Ag2Cu3AuI8 (C2)

Ag2Cu3AuI8 was derived from AgCu2I4 (I-4; itself a constructed crystal) by replacing 25% of the Cu by Au in an ordered pattern.

Structure relaxed by r2SCAN in the program VASP. Also run on that structure: the hybrid HSE06 (VASP). Relaxed separately: PBEsol (Quantum ESPRESSO) and the machine-learned potential SevenNet-l3i5.

Computing times, on virtual CPUs of a shared AMD EPYC server
Method | k-points | One run
r2SCAN (VASP) | 4×4×4 | not given
r2SCAN (GPAW) | 4×4×4 | 4.6 min on 8 CPUs
PBEsol (Quantum ESPRESSO) | 4×4×4 | not given
OFR2 (VASP) | 4×4×4 | not given
HSE06 (VASP) | 4×4×4 | not given
SevenNet-l3i5 | n/a | under 1 s on 1 CPU
One run is the wall time to compute the 14-atom cell from scratch, at fixed geometry with those k-points, plus any analysis of its bands, orbitals and charges, which differs between methods. HSE06 (VASP) takes its exact exchange from every second k-point along each axis.

The formation energy's elemental references include the I2 molecule. HSE06 tends to make a metal's bands too wide and its moments too large, so a GGA is often nearer to measurement. The density of states is a broadened average over interpolated bands, and can be 20% or more from the value at the Fermi level itself.

The crystal is monoclinic (C2). Its primitive cell in extended XYZ format, in Å:
14
Lattice="-3.1029 -3.0963 -6.062 -3.1029 -3.0963 6.062 -6.2142 6.2011 0" pbc="T T T"
Au -3.103 -3.096 0.004
Cu -6.21 0.004 -6.052
Cu -9.265 0.005 3.027
Cu -3.155 0.003 3.027
Ag -3.103 -3.096 -6.058
Ag -6.21 0.004 -0.007
I -7.753 1.605 1.69
I -4.804 -1.503 -4.484
I -4.639 -4.602 -1.708
I -4.586 1.665 -1.56
I -4.667 -1.597 1.69
I -7.616 1.511 -4.484
I -7.781 4.611 -1.708
I -7.834 -1.657 -1.56

Method | Formation energy (eV/atom) | Volume per atom (Å³) | Bulk modulus (GPa) | Density of states within 0.4 eV of E_F (states/eV per atom)
r2SCAN | −0.339 | 33.33 | n/a | 0.74
HSE06 | n/a | n/a | n/a | 0.54
PBEsol | −0.302 | 31.24 | n/a | 0.67
SevenNet-l3i5 | −0.283 | 35.77 | 7 | n/a

It has no band gap in r2SCAN, and the states at the Fermi level are mainly I p and Cu d. It has none in HSE06 either.

At 0 K, SevenNet-l3i5 finds no imaginary vibration in a supercell of 56 atoms.